Relaxed structures from a DFT study of the etch step (*N)SnF3 + HCl(g) → *NH + SnClF3(g) (HCl breaking the last Sn-N back bond; once the site has reacted with 2 HF; Sn in place of the reacting Si atom; the site also has a dative bond to *NH; the site also has a dative bond to *NH2) on β-Si3N4(0001) with 6.0 NH2 and 6.0 NH per nm²

They can include metastable forms, forms that only their symmetry keeps from distorting, and reference structures, such as a clean host or a free molecule. Many lattices were held, and may come from another functional. Learned potentials proposed many of the starting structures, and made any amorphous part.

A slab (1 Cl, 3 F, 46 H, 68 N, 44 Si and 1 Sn atoms), relaxed in r2SCAN+rVV10 with the first 60 atoms held:
163
Lattice="13.1581 0 0 -6.5791 11.3953 0 0 0 25" pbc="T T F"
H 10.907 0.976 6
H 6.859 1.361 6
H 1.971 1.461 6
H 4.328 4.775 6
H 0.28 5.159 6
H 8.55 5.26 6
H -2.251 8.573 6
H 6.859 8.958 6
H 1.971 9.058 6
H 4.546 1.866 6.36
H -0.657 2.727 6.36
H 9.269 3.005 6.359
H -2.033 5.664 6.36
H 5.922 6.525 6.36
H 2.689 6.803 6.359
H 4.546 9.463 6.36
H -0.657 10.323 6.36
H -3.89 10.602 6.359
N 8.772 0 7.197
Si 10.487 0.212 7.197
Si 7.731 1.379 7.197
Si 1.52 2.207 7.197
N -0.203 2.392 7.197
N 4.609 2.426 7.197
N 8.752 2.779 7.197
N 2.193 3.798 7.197
Si 3.908 4.011 7.197
Si 1.152 5.177 7.197
Si 8.099 6.006 7.197
N -1.97 6.225 7.197
N 6.376 6.191 7.197
N 2.173 6.577 7.197
N -4.386 7.597 7.197
Si -2.672 7.809 7.197
Si 7.731 8.975 7.197
Si 1.52 9.804 7.197
N -0.203 9.989 7.197
N 4.609 10.023 7.197
N -4.406 10.375 7.197
N 4.386 0 8.649
N 10.985 1.02 8.649
N 1.97 1.372 8.649
N 6.783 1.406 8.649
Si 5.059 1.591 8.649
Si -1.152 2.42 8.649
Si 9.251 3.586 8.649
N -2.193 3.799 8.649
N 4.406 4.818 8.649
N 0.203 5.205 8.649
N 8.549 5.171 8.649
Si -1.52 5.389 8.649
Si 5.427 6.218 8.649
Si 2.672 7.384 8.649
N 4.386 7.597 8.649
N -2.173 8.617 8.649
N 1.97 8.969 8.649
N 6.782 9.003 8.649
Si 5.059 9.188 8.649
Si -1.152 10.017 8.649
Si -3.908 11.183 8.649
N 8.782 0.008 10.119
Si 10.498 0.2 10.109
Si 7.741 1.387 10.097
Si 1.496 2.214 10.111
N -0.227 2.401 10.123
N 4.597 2.41 10.08
N 8.751 2.791 10.086
Si 3.925 4.004 10.115
Si 1.159 5.189 10.115
Si 8.074 6.009 10.097
N -1.94 6.234 10.077
N 6.353 6.192 10.089
N 2.178 6.588 10.101
N 8.772 7.589 10.113
Si -2.669 7.806 10.1
Si 7.733 8.966 10.099
Si 1.514 9.812 10.104
N -0.21 9.989 10.086
N 4.632 10.02 10.093
N -4.381 10.356 10.082
N 2.198 3.78 10.205
N 6.799 1.431 11.541
Si 5.09 1.584 11.524
Si -1.256 2.467 11.531
Si 9.197 3.626 11.538
N 8.496 5.184 11.547
Si -1.518 5.412 11.534
N -2.18 8.609 11.544
Si -1.145 9.985 11.549
N 4.415 0.001 11.599
H 0.86 0.715 11.629
N 11.007 1.003 11.58
N 1.766 1.212 11.599
N 10.907 3.848 11.566
N 4.397 4.815 11.563
N 0.216 5.165 11.57
Si 5.411 6.223 11.555
Si 2.671 7.433 11.555
N 4.387 7.61 11.625
N 1.96 8.999 11.554
N 6.803 9.021 11.551
Si 5.086 9.19 11.559
Si -3.831 11.08 11.553
N 4.477 2.438 12.836
N 8.731 2.737 12.913
N 6.419 6.241 12.92
N -2.036 6.272 12.892
N 2.141 6.595 12.927
N -0.159 9.99 12.928
N 4.563 10.05 12.927
N -4.321 10.23 12.915
Si 10.445 0.196 13.043
Si 7.705 1.372 13.025
Si 8.104 6.013 13.02
Si -2.696 7.843 13.037
Si 7.723 8.941 13.035
Si 1.533 9.799 13.05
N 8.744 0.014 13.136
N -0.454 2.607 13.094
Si 4.019 4.046 13.076
Si 1.092 5.292 13.066
N 8.767 7.584 13.139
H -0.524 3.57 13.49
N 2.254 3.953 13.512
H 4.298 1.829 13.634
H -2.389 5.644 13.612
H 6.043 6.846 13.649
H -1.102 2.086 13.742
H 9.319 2.948 13.711
H 4.252 9.413 13.66
H -0.568 10.542 13.678
Sn 1.442 1.947 13.807
H 2.666 6.737 13.798
H -4.012 10.668 13.778
F 0.386 0.303 14.137
N 6.723 1.353 14.425
N 0.005 5.141 14.376
N 8.646 5.185 14.433
N 6.742 8.869 14.436
F 3.01 0.987 14.529
N 10.937 0.993 14.497
H 2.309 4.188 14.528
N 4.659 4.621 14.522
H 5.627 4.901 14.539
H -0.633 5.917 14.49
N -2.171 8.472 14.532
N 2.089 9.075 14.482
H 6.105 2.113 14.676
H 8.176 4.34 14.727
H -1.186 8.635 14.683
H 6.253 9.717 14.685
H 1.914 8.152 14.873
H 11.777 0.656 14.956
H -2.727 9.14 15.043
H 7.066 0.867 15.241
H 10.224 1.24 15.168
H 4.09 5.18 15.174
H 8.821 5.788 15.227
H 7.214 8.49 15.247
H 2.391 9.701 15.215
H 0.473 4.965 15.265
F 0.964 2.61 15.579
Cl 2.491 6.23 16.077

A slab (1 Cl, 3 F, 46 H, 68 N, 44 Si and 1 Sn atoms), relaxed in r2SCAN+rVV10 with the first 60 atoms held:
163
Lattice="13.1581 0 0 -6.5791 11.3953 0 0 0 25" pbc="T T F"
H 10.907 0.976 6
H 6.859 1.361 6
H 1.971 1.461 6
H 4.328 4.775 6
H 0.28 5.159 6
H 8.55 5.26 6
H -2.251 8.573 6
H 6.859 8.958 6
H 1.971 9.058 6
H 4.546 1.866 6.36
H -0.657 2.727 6.36
H 9.269 3.005 6.359
H -2.033 5.664 6.36
H 5.922 6.525 6.36
H 2.689 6.803 6.359
H 4.546 9.463 6.36
H -0.657 10.323 6.36
H -3.89 10.602 6.359
N 8.772 0 7.197
Si 10.487 0.212 7.197
Si 7.731 1.379 7.197
Si 1.52 2.207 7.197
N -0.203 2.392 7.197
N 4.609 2.426 7.197
N 8.752 2.779 7.197
N 2.193 3.798 7.197
Si 3.908 4.011 7.197
Si 1.152 5.177 7.197
Si 8.099 6.006 7.197
N -1.97 6.225 7.197
N 6.376 6.191 7.197
N 2.173 6.577 7.197
N -4.386 7.597 7.197
Si -2.672 7.809 7.197
Si 7.731 8.975 7.197
Si 1.52 9.804 7.197
N -0.203 9.989 7.197
N 4.609 10.023 7.197
N -4.406 10.375 7.197
N 4.386 0 8.649
N 10.985 1.02 8.649
N 1.97 1.372 8.649
N 6.783 1.406 8.649
Si 5.059 1.591 8.649
Si -1.152 2.42 8.649
Si 9.251 3.586 8.649
N -2.193 3.799 8.649
N 4.406 4.818 8.649
N 0.203 5.205 8.649
N 8.549 5.171 8.649
Si -1.52 5.389 8.649
Si 5.427 6.218 8.649
Si 2.672 7.384 8.649
N 4.386 7.597 8.649
N -2.173 8.617 8.649
N 1.97 8.969 8.649
N 6.782 9.003 8.649
Si 5.059 9.188 8.649
Si -1.152 10.017 8.649
Si -3.908 11.183 8.649
N 8.777 0.012 10.128
Si 10.498 0.204 10.109
Si 7.735 1.395 10.102
Si 1.513 2.204 10.1
N -0.215 2.402 10.113
N 4.627 2.427 10.084
N 8.766 2.789 10.095
Si 3.918 4.003 10.113
Si 1.16 5.187 10.118
Si 8.082 6 10.101
N -1.942 6.218 10.091
N 6.355 6.169 10.094
N 2.174 6.593 10.093
N 8.773 7.583 10.112
Si -2.669 7.8 10.101
Si 7.74 8.971 10.096
Si 1.505 9.818 10.096
N -0.218 9.99 10.092
N 4.622 10.019 10.092
N -4.394 10.366 10.087
N 2.195 3.798 10.188
N 1.993 1.332 11.469
Si 5.064 1.582 11.536
N 8.531 5.171 11.55
Si 2.687 7.437 11.522
N -2.186 8.605 11.547
N 1.958 8.993 11.543
N 6.796 8.974 11.537
Si 5.094 9.19 11.546
N 11.008 0.99 11.588
N 6.786 1.434 11.551
Si -1.169 2.401 11.555
Si 9.244 3.605 11.552
N -2.188 3.801 11.63
N 4.376 4.822 11.582
N 0.229 5.193 11.602
Si -1.511 5.395 11.551
Si 5.415 6.22 11.555
N 4.396 7.611 11.619
Si -1.167 9.995 11.555
Si -3.902 11.159 11.553
N -2.182 11.389 11.64
H 2.374 1.943 12.181
N 4.464 2.461 12.873
N 8.744 2.72 12.923
N 6.425 6.224 12.927
N -2.044 6.267 12.901
N 2.206 6.587 12.903
N -0.165 9.985 12.936
N 4.585 10.045 12.932
N -4.446 10.314 12.92
Si 10.442 0.181 13.041
Si 7.705 1.362 13.018
Si 8.121 6.013 13.012
Si -2.704 7.842 13.031
Si 7.708 8.957 13.021
Si 1.526 9.792 13.023
Si 3.953 4.058 13.076
Si 1.087 5.349 13.102
N 8.758 7.598 13.14
N 2.162 11.39 13.144
N -0.358 2.498 13.168
H -0.544 3.47 13.434
H 4.11 1.824 13.588
H -2.356 5.651 13.649
H 6.09 6.903 13.613
H -0.521 10.639 13.633
H 9.333 2.922 13.722
N 2.175 3.991 13.65
H 2.87 6.687 13.666
H 4.304 9.405 13.672
H -1.108 2.027 13.753
H -4.24 10.82 13.775
F 2.756 1.083 14.332
N 6.705 1.314 14.411
N 8.657 5.187 14.432
N 6.731 8.879 14.44
N 2.083 8.991 14.443
N 10.932 0.958 14.496
N 4.523 4.873 14.472
H 5.499 5.137 14.476
N 0.201 5.584 14.526
H -0.524 6.289 14.522
N -2.186 8.501 14.522
H 6.016 2.031 14.585
H 2.361 4.432 14.566
H -1.232 8.833 14.567
H 8.177 4.344 14.715
H 1.677 8.106 14.716
H 6.263 9.737 14.702
Sn 1.216 2.248 14.776
H 11.753 0.636 15.006
H -2.796 9.159 14.987
H 10.237 1.322 15.129
H -0.003 4.854 15.204
H 8.824 5.788 15.229
H 7.254 8.538 15.24
H 2.201 9.592 15.248
F 0.398 0.527 15.278
H 7.104 0.961 15.269
H 4.239 4.472 15.362
F -0.276 3.156 15.718
Cl 2.56 2.947 16.65

A slab (1 Cl, 3 F, 46 H, 68 N, 44 Si and 1 Sn atoms), relaxed in r2SCAN+rVV10 with the first 60 atoms held:
163
Lattice="13.1581 0 0 -6.5791 11.3953 0 0 0 25" pbc="T T F"
H 10.907 0.976 6
H 6.859 1.361 6
H 1.971 1.461 6
H 4.328 4.775 6
H 0.28 5.159 6
H 8.55 5.26 6
H -2.251 8.573 6
H 6.859 8.958 6
H 1.971 9.058 6
H 4.546 1.866 6.36
H -0.657 2.727 6.36
H 9.269 3.005 6.359
H -2.033 5.664 6.36
H 5.922 6.525 6.36
H 2.689 6.803 6.359
H 4.546 9.463 6.36
H -0.657 10.323 6.36
H -3.89 10.602 6.359
N 8.772 0 7.197
Si 10.487 0.212 7.197
Si 7.731 1.379 7.197
Si 1.52 2.207 7.197
N -0.203 2.392 7.197
N 4.609 2.426 7.197
N 8.752 2.779 7.197
N 2.193 3.798 7.197
Si 3.908 4.011 7.197
Si 1.152 5.177 7.197
Si 8.099 6.006 7.197
N -1.97 6.225 7.197
N 6.376 6.191 7.197
N 2.173 6.577 7.197
N -4.386 7.597 7.197
Si -2.672 7.809 7.197
Si 7.731 8.975 7.197
Si 1.52 9.804 7.197
N -0.203 9.989 7.197
N 4.609 10.023 7.197
N -4.406 10.375 7.197
N 4.386 0 8.649
N 10.985 1.02 8.649
N 1.97 1.372 8.649
N 6.783 1.406 8.649
Si 5.059 1.591 8.649
Si -1.152 2.42 8.649
Si 9.251 3.586 8.649
N -2.193 3.799 8.649
N 4.406 4.818 8.649
N 0.203 5.205 8.649
N 8.549 5.171 8.649
Si -1.52 5.389 8.649
Si 5.427 6.218 8.649
Si 2.672 7.384 8.649
N 4.386 7.597 8.649
N -2.173 8.617 8.649
N 1.97 8.969 8.649
N 6.782 9.003 8.649
Si 5.059 9.188 8.649
Si -1.152 10.017 8.649
Si -3.908 11.183 8.649
N 8.778 0.011 10.129
Si 10.498 0.204 10.11
Si 7.735 1.394 10.101
Si 1.513 2.204 10.1
N -0.215 2.4 10.113
N 4.629 2.427 10.084
N 8.766 2.789 10.095
Si 3.918 4.003 10.113
Si 1.161 5.188 10.117
Si 8.082 6 10.1
N -1.943 6.218 10.091
N 6.354 6.169 10.094
N 2.174 6.593 10.094
N 8.773 7.583 10.111
Si -2.669 7.8 10.1
Si 7.739 8.97 10.096
Si 1.505 9.818 10.096
N -0.217 9.99 10.092
N 4.622 10.019 10.092
N -4.395 10.366 10.087
N 2.195 3.798 10.187
N 1.996 1.334 11.471
Si 5.066 1.581 11.536
N 8.532 5.171 11.549
Si 2.686 7.436 11.524
N -2.186 8.605 11.547
N 1.959 8.992 11.543
N 6.794 8.973 11.536
Si 5.093 9.189 11.547
N 11.008 0.991 11.588
N 6.787 1.432 11.551
Si -1.169 2.402 11.556
Si 9.243 3.604 11.551
N -2.188 3.801 11.63
N 4.376 4.822 11.582
N 0.229 5.193 11.6
Si -1.511 5.396 11.551
Si 5.414 6.219 11.555
N 4.395 7.61 11.621
Si -1.167 9.995 11.555
Si -3.902 11.159 11.553
N -2.182 11.389 11.64
H 2.393 1.948 12.173
N 4.47 2.461 12.873
N 8.742 2.72 12.923
N 6.424 6.222 12.927
N -2.045 6.267 12.903
N 2.203 6.585 12.906
N -0.164 9.984 12.935
N 4.586 10.046 12.932
N -4.446 10.312 12.919
Si 10.443 0.182 13.041
Si 7.706 1.362 13.018
Si 8.119 6.012 13.011
Si -2.706 7.842 13.03
Si 7.707 8.956 13.019
Si 1.527 9.792 13.023
Si 3.956 4.057 13.077
Si 1.088 5.342 13.1
N 8.756 7.597 13.137
N 2.162 11.391 13.143
N -0.357 2.499 13.169
H -0.538 3.472 13.438
H 4.12 1.824 13.59
N 2.179 3.987 13.646
H -2.374 5.647 13.641
H 6.09 6.902 13.613
H -0.525 10.63 13.636
H 9.324 2.93 13.726
H 2.872 6.679 13.666
H 4.304 9.405 13.672
H -1.108 2.028 13.755
H -4.241 10.817 13.775
F 2.765 1.076 14.326
N 6.709 1.315 14.413
N 8.657 5.187 14.431
N 6.731 8.877 14.438
N 2.085 8.993 14.443
N 10.934 0.957 14.496
N 4.523 4.874 14.474
H 5.498 5.138 14.479
N 0.188 5.559 14.517
H -0.558 6.241 14.506
N -2.191 8.501 14.522
H 6.021 2.032 14.594
H 2.363 4.425 14.564
H -1.228 8.806 14.577
H 8.171 4.349 14.719
H 1.68 8.108 14.716
H 6.264 9.736 14.7
Sn 1.219 2.237 14.765
H 11.752 0.631 15.008
H -2.787 9.185 14.969
H 10.238 1.325 15.128
H 0.018 4.836 15.212
H 8.826 5.792 15.225
H 7.256 8.539 15.238
H 2.203 9.595 15.247
F 0.409 0.51 15.259
H 7.101 0.945 15.267
H 4.238 4.471 15.363
F -0.267 3.135 15.726
Cl 2.562 2.943 16.643

A slab (1 Cl, 3 F, 46 H, 68 N, 44 Si and 1 Sn atoms), relaxed in r2SCAN+rVV10 with the first 60 atoms held:
163
Lattice="13.1581 0 0 -6.5791 11.3953 0 0 0 25" pbc="T T F"
H 10.907 0.976 6
H 6.859 1.361 6
H 1.971 1.461 6
H 4.328 4.775 6
H 0.28 5.159 6
H 8.55 5.26 6
H -2.251 8.573 6
H 6.859 8.958 6
H 1.971 9.058 6
H 4.546 1.866 6.36
H -0.657 2.727 6.36
H 9.269 3.005 6.359
H -2.033 5.664 6.36
H 5.922 6.525 6.36
H 2.689 6.803 6.359
H 4.546 9.463 6.36
H -0.657 10.323 6.36
H -3.89 10.602 6.359
N 8.772 0 7.197
Si 10.487 0.212 7.197
Si 7.731 1.379 7.197
Si 1.52 2.207 7.197
N -0.203 2.392 7.197
N 4.609 2.426 7.197
N 8.752 2.779 7.197
N 2.193 3.798 7.197
Si 3.908 4.011 7.197
Si 1.152 5.177 7.197
Si 8.099 6.006 7.197
N -1.97 6.225 7.197
N 6.376 6.191 7.197
N 2.173 6.577 7.197
N -4.386 7.597 7.197
Si -2.672 7.809 7.197
Si 7.731 8.975 7.197
Si 1.52 9.804 7.197
N -0.203 9.989 7.197
N 4.609 10.023 7.197
N -4.406 10.375 7.197
N 4.386 0 8.649
N 10.985 1.02 8.649
N 1.97 1.372 8.649
N 6.783 1.406 8.649
Si 5.059 1.591 8.649
Si -1.152 2.42 8.649
Si 9.251 3.586 8.649
N -2.193 3.799 8.649
N 4.406 4.818 8.649
N 0.203 5.205 8.649
N 8.549 5.171 8.649
Si -1.52 5.389 8.649
Si 5.427 6.218 8.649
Si 2.672 7.384 8.649
N 4.386 7.597 8.649
N -2.173 8.617 8.649
N 1.97 8.969 8.649
N 6.782 9.003 8.649
Si 5.059 9.188 8.649
Si -1.152 10.017 8.649
Si -3.908 11.183 8.649
N 8.773 0.004 10.116
Si 10.489 0.196 10.09
Si 7.737 1.391 10.097
Si 1.506 2.21 10.101
N -0.23 2.381 10.13
N 4.625 2.419 10.093
N 8.77 2.787 10.102
N 2.193 3.798 10.142
Si 3.915 4 10.106
Si 1.163 5.191 10.107
Si 8.086 6.005 10.099
N -1.951 6.214 10.095
N 6.362 6.179 10.089
N 2.185 6.591 10.09
N 8.772 7.588 10.102
Si -2.671 7.796 10.1
Si 7.739 8.975 10.097
Si 1.5 9.81 10.094
N -0.22 9.986 10.095
N 4.624 10.018 10.095
N -4.396 10.376 10.1
N 2.01 1.36 11.497
N 6.791 1.412 11.544
Si 5.075 1.575 11.543
Si 5.422 6.208 11.55
Si 2.687 7.427 11.529
N 1.954 8.983 11.539
N 6.797 8.982 11.54
Si 5.097 9.18 11.548
N 10.972 0.995 11.573
Si -1.21 2.407 11.575
Si 9.243 3.614 11.558
N -2.189 3.812 11.648
N 4.407 4.805 11.562
N 0.237 5.221 11.574
N 8.537 5.181 11.553
Si -1.488 5.401 11.558
N 4.4 7.604 11.62
N -2.194 8.602 11.551
Si -1.173 9.988 11.554
Si -3.898 11.172 11.567
N -2.18 11.387 11.639
H 2.433 2.026 12.146
H 0.64 1.99 12.886
N 4.542 2.447 12.918
N 8.75 2.717 12.931
N 6.422 6.203 12.93
N -2.015 6.257 12.931
N 2.208 6.602 12.926
N -0.183 9.961 12.94
N 4.571 10.044 12.932
Si 10.397 0.16 12.964
Si 7.701 1.369 13.012
Si 1.184 5.258 13.044
Si 8.115 6.034 13.009
Si -2.685 7.828 13.04
Si 7.722 8.967 13.02
Si 1.504 9.771 13.014
N -4.443 10.363 12.97
N -0.276 2.4 13.102
Si 3.953 4.054 13.053
N -4.385 7.613 13.096
N 2.13 11.373 13.11
H -0.139 3.39 13.345
N 2.249 3.922 13.262
H -2.339 5.612 13.649
H 2.965 6.56 13.607
H 6.072 6.865 13.626
H 4.311 1.825 13.687
H 4.25 9.399 13.654
H -0.558 10.567 13.665
H -4.7 11.006 13.719
H 9.057 3.192 13.776
H 2.026 3.342 14.069
N 6.744 1.333 14.443
N 0.186 5.194 14.409
N 8.62 5.215 14.444
N 6.731 8.832 14.424
N 2.092 9.007 14.444
N 4.458 4.886 14.468
H -0.61 5.795 14.536
N -2.216 8.487 14.547
N 10.771 0.868 14.562
H 1.799 8.057 14.628
H 6.152 2.121 14.666
H 5.425 5.097 14.654
H -1.231 8.675 14.674
H 6.292 9.696 14.717
F 0.462 0.233 14.784
H 10.092 1.595 14.789
H 8.005 4.535 14.869
H -2.761 9.27 14.886
H 9.05 5.783 15.162
H 7.261 8.466 15.208
H 10.621 0.133 15.256
H 7.187 0.96 15.271
Sn -0.593 1.814 15.298
H 3.923 4.713 15.309
H 0.529 4.804 15.276
H 2.029 9.569 15.283
F -1.778 3.377 15.449
Cl 1.391 2.776 16.231
F 11.991 1.001 16.976

A slab (1 Cl, 3 F, 46 H, 68 N, 44 Si and 1 Sn atoms), relaxed in r2SCAN+rVV10 with the first 60 atoms held:
163
Lattice="13.1581 0 0 -6.5791 11.3953 0 0 0 25" pbc="T T F"
H 10.907 0.976 6
H 6.859 1.361 6
H 1.971 1.461 6
H 4.328 4.775 6
H 0.28 5.159 6
H 8.55 5.26 6
H -2.251 8.573 6
H 6.859 8.958 6
H 1.971 9.058 6
H 4.546 1.866 6.36
H -0.657 2.727 6.36
H 9.269 3.005 6.359
H -2.033 5.664 6.36
H 5.922 6.525 6.36
H 2.689 6.803 6.359
H 4.546 9.463 6.36
H -0.657 10.323 6.36
H -3.89 10.602 6.359
N 8.772 0 7.197
Si 10.487 0.212 7.197
Si 7.731 1.379 7.197
Si 1.52 2.207 7.197
N -0.203 2.392 7.197
N 4.609 2.426 7.197
N 8.752 2.779 7.197
N 2.193 3.798 7.197
Si 3.908 4.011 7.197
Si 1.152 5.177 7.197
Si 8.099 6.006 7.197
N -1.97 6.225 7.197
N 6.376 6.191 7.197
N 2.173 6.577 7.197
N -4.386 7.597 7.197
Si -2.672 7.809 7.197
Si 7.731 8.975 7.197
Si 1.52 9.804 7.197
N -0.203 9.989 7.197
N 4.609 10.023 7.197
N -4.406 10.375 7.197
N 4.386 0 8.649
N 10.985 1.02 8.649
N 1.97 1.372 8.649
N 6.783 1.406 8.649
Si 5.059 1.591 8.649
Si -1.152 2.42 8.649
Si 9.251 3.586 8.649
N -2.193 3.799 8.649
N 4.406 4.818 8.649
N 0.203 5.205 8.649
N 8.549 5.171 8.649
Si -1.52 5.389 8.649
Si 5.427 6.218 8.649
Si 2.672 7.384 8.649
N 4.386 7.597 8.649
N -2.173 8.617 8.649
N 1.97 8.969 8.649
N 6.782 9.003 8.649
Si 5.059 9.188 8.649
Si -1.152 10.017 8.649
Si -3.908 11.183 8.649
N 8.783 0.002 10.126
Si 10.501 0.198 10.11
Si 7.742 1.384 10.097
Si 1.496 2.218 10.106
N -0.231 2.401 10.126
N 4.601 2.41 10.09
N 8.754 2.788 10.087
Si 3.919 4.006 10.111
Si 1.155 5.186 10.116
Si 8.075 6.009 10.097
N -1.944 6.235 10.078
N 6.355 6.192 10.09
N 2.178 6.585 10.093
N 8.774 7.587 10.114
Si -2.667 7.807 10.1
Si 7.737 8.963 10.096
Si 1.511 9.806 10.102
N -0.212 9.992 10.088
N 4.631 10.017 10.095
N -4.37 10.348 10.082
N 2.195 3.781 10.159
N 6.808 1.424 11.548
Si 5.098 1.611 11.55
Si -1.26 2.472 11.532
Si 9.202 3.627 11.537
N 8.492 5.182 11.549
Si -1.505 5.424 11.539
N -2.179 8.616 11.545
N 6.806 9.016 11.549
Si -3.83 11.087 11.549
N 4.417 0.022 11.617
H 0.858 0.706 11.612
N 11.008 1.001 11.584
N 1.764 1.204 11.58
N 10.909 3.858 11.563
N 4.397 4.811 11.554
N 0.216 5.191 11.572
Si 5.411 6.206 11.555
Si 2.675 7.41 11.55
N 4.391 7.601 11.627
N 1.951 8.977 11.551
Si 5.088 9.179 11.554
Si -1.149 9.999 11.552
N 4.564 2.478 12.901
N 8.747 2.73 12.915
N 6.414 6.222 12.931
N -2.021 6.28 12.906
N 2.185 6.554 12.935
N -0.157 10.006 12.933
N 4.568 10.039 12.926
N -4.32 10.237 12.917
Si 10.457 0.186 13.045
Si 7.721 1.368 13.023
Si 3.905 4.049 13.05
Si 8.102 6.009 13.021
Si -2.697 7.845 13.036
Si 7.728 8.945 13.029
Si 1.535 9.796 13.026
N -0.48 2.616 13.107
Si 1.163 5.2 13.054
N 8.764 7.582 13.14
N 8.755 0 13.155
N 2.211 3.86 13.273
H -0.555 3.582 13.475
H -2.362 5.652 13.631
H 2.935 6.52 13.628
H 6.045 6.854 13.641
H -0.526 10.635 13.646
H 4.299 1.844 13.656
H 9.336 2.943 13.711
H 4.258 9.404 13.66
Sn 1.471 2.024 13.757
H -1.122 2.096 13.754
H -4.064 10.711 13.779
F 0.435 0.37 14.151
N 6.747 1.323 14.435
N 4.397 4.928 14.436
N 0.095 5.173 14.399
N 8.654 5.178 14.433
N 6.748 8.891 14.438
N 2.096 8.995 14.437
N 10.945 0.969 14.508
H -0.534 5.95 14.539
N -2.174 8.49 14.533
F 3.002 1.044 14.56
H 6.091 2.06 14.649
H 5.372 5.107 14.615
H 1.793 8.054 14.641
H -1.193 8.728 14.599
H 8.162 4.345 14.725
H 6.273 9.755 14.664
H 11.807 0.656 14.945
H -2.725 9.211 14.977
H 10.232 1.178 15.191
H 8.825 5.785 15.225
H 7.145 0.916 15.269
H 3.874 4.742 15.286
H 0.493 4.844 15.271
H 7.253 8.558 15.252
H 2.166 9.557 15.274
F 0.92 2.574 15.633
H 1.731 3.433 16.507
Cl 2.395 4.356 17.24

A slab (1 Cl, 3 F, 46 H, 68 N, 44 Si and 1 Sn atoms), relaxed in r2SCAN+rVV10 with the first 60 atoms held:
163
Lattice="13.1581 0 0 -6.5791 11.3953 0 0 0 25" pbc="T T F"
H 10.907 0.976 6
H 6.859 1.361 6
H 1.971 1.461 6
H 4.328 4.775 6
H 0.28 5.159 6
H 8.55 5.26 6
H -2.251 8.573 6
H 6.859 8.958 6
H 1.971 9.058 6
H 4.546 1.866 6.36
H -0.657 2.727 6.36
H 9.269 3.005 6.359
H -2.033 5.664 6.36
H 5.922 6.525 6.36
H 2.689 6.803 6.359
H 4.546 9.463 6.36
H -0.657 10.323 6.36
H -3.89 10.602 6.359
N 8.772 0 7.197
Si 10.487 0.212 7.197
Si 7.731 1.379 7.197
Si 1.52 2.207 7.197
N -0.203 2.392 7.197
N 4.609 2.426 7.197
N 8.752 2.779 7.197
N 2.193 3.798 7.197
Si 3.908 4.011 7.197
Si 1.152 5.177 7.197
Si 8.099 6.006 7.197
N -1.97 6.225 7.197
N 6.376 6.191 7.197
N 2.173 6.577 7.197
N -4.386 7.597 7.197
Si -2.672 7.809 7.197
Si 7.731 8.975 7.197
Si 1.52 9.804 7.197
N -0.203 9.989 7.197
N 4.609 10.023 7.197
N -4.406 10.375 7.197
N 4.386 0 8.649
N 10.985 1.02 8.649
N 1.97 1.372 8.649
N 6.783 1.406 8.649
Si 5.059 1.591 8.649
Si -1.152 2.42 8.649
Si 9.251 3.586 8.649
N -2.193 3.799 8.649
N 4.406 4.818 8.649
N 0.203 5.205 8.649
N 8.549 5.171 8.649
Si -1.52 5.389 8.649
Si 5.427 6.218 8.649
Si 2.672 7.384 8.649
N 4.386 7.597 8.649
N -2.173 8.617 8.649
N 1.97 8.969 8.649
N 6.782 9.003 8.649
Si 5.059 9.188 8.649
Si -1.152 10.017 8.649
Si -3.908 11.183 8.649
N 8.783 0.002 10.128
Si 10.5 0.198 10.11
Si 7.742 1.384 10.098
Si 1.496 2.218 10.106
N -0.231 2.4 10.126
N 4.601 2.41 10.09
N 8.754 2.789 10.088
Si 3.919 4.005 10.11
Si 1.155 5.186 10.116
Si 8.075 6.009 10.097
N -1.944 6.235 10.079
N 6.355 6.194 10.089
N 2.179 6.585 10.094
N 8.774 7.587 10.115
Si -2.667 7.807 10.1
Si 7.737 8.964 10.096
Si 1.511 9.806 10.102
N -0.212 9.993 10.089
N 4.631 10.018 10.096
N -4.371 10.349 10.082
N 2.195 3.781 10.158
N 6.808 1.424 11.548
Si 5.098 1.61 11.55
Si -1.26 2.472 11.532
Si 9.202 3.628 11.538
N 8.493 5.182 11.549
Si -1.504 5.424 11.54
N -2.179 8.616 11.546
N 6.806 9.017 11.55
Si -3.83 11.088 11.549
N 4.417 0.021 11.617
H 0.858 0.706 11.613
N 11.007 1.001 11.584
N 1.763 1.203 11.58
N 10.909 3.858 11.564
N 4.397 4.812 11.553
N 0.217 5.192 11.572
Si 5.411 6.207 11.555
Si 2.675 7.41 11.551
N 4.391 7.602 11.627
N 1.951 8.977 11.551
Si 5.089 9.179 11.555
Si -1.15 9.999 11.552
N 4.562 2.476 12.901
N 8.746 2.731 12.915
N 6.415 6.225 12.93
N -2.018 6.28 12.907
N 2.186 6.554 12.936
N -0.158 10.008 12.933
N 4.567 10.04 12.926
N -4.319 10.238 12.917
Si 10.455 0.187 13.045
Si 7.719 1.37 13.024
Si 3.905 4.049 13.047
Si 8.102 6.01 13.021
Si -2.696 7.844 13.037
Si 7.729 8.946 13.029
Si 1.534 9.797 13.026
N -0.479 2.615 13.106
Si 1.165 5.199 13.055
N 8.766 7.583 13.141
N 8.753 0.001 13.156
N 2.212 3.858 13.27
H -0.555 3.582 13.47
H -2.356 5.653 13.634
H 2.94 6.517 13.626
H 6.045 6.857 13.639
H -0.527 10.639 13.644
H 4.298 1.843 13.656
H 9.335 2.945 13.712
H 4.257 9.405 13.66
Sn 1.471 2.024 13.759
H -1.122 2.097 13.753
H -4.058 10.709 13.779
F 0.435 0.371 14.153
N 6.744 1.326 14.436
N 4.398 4.933 14.43
N 0.105 5.169 14.406
N 8.651 5.178 14.433
N 6.749 8.892 14.439
N 2.094 8.994 14.437
N 10.944 0.971 14.508
N -2.171 8.489 14.533
F 3 1.045 14.568
H 6.085 2.06 14.65
H 5.376 5.108 14.599
H -0.523 5.943 14.565
H 1.798 8.049 14.635
H -1.191 8.73 14.596
H 8.158 4.346 14.724
H 6.275 9.756 14.665
H 11.803 0.654 14.945
H -2.722 9.211 14.978
H 10.229 1.176 15.19
H 8.819 5.786 15.226
H 7.141 0.919 15.27
H 3.896 4.714 15.286
H 0.484 4.791 15.265
H 7.254 8.559 15.252
H 2.154 9.553 15.276
F 0.916 2.588 15.629
H 1.85 3.315 16.536
Cl 2.632 4.101 17.3
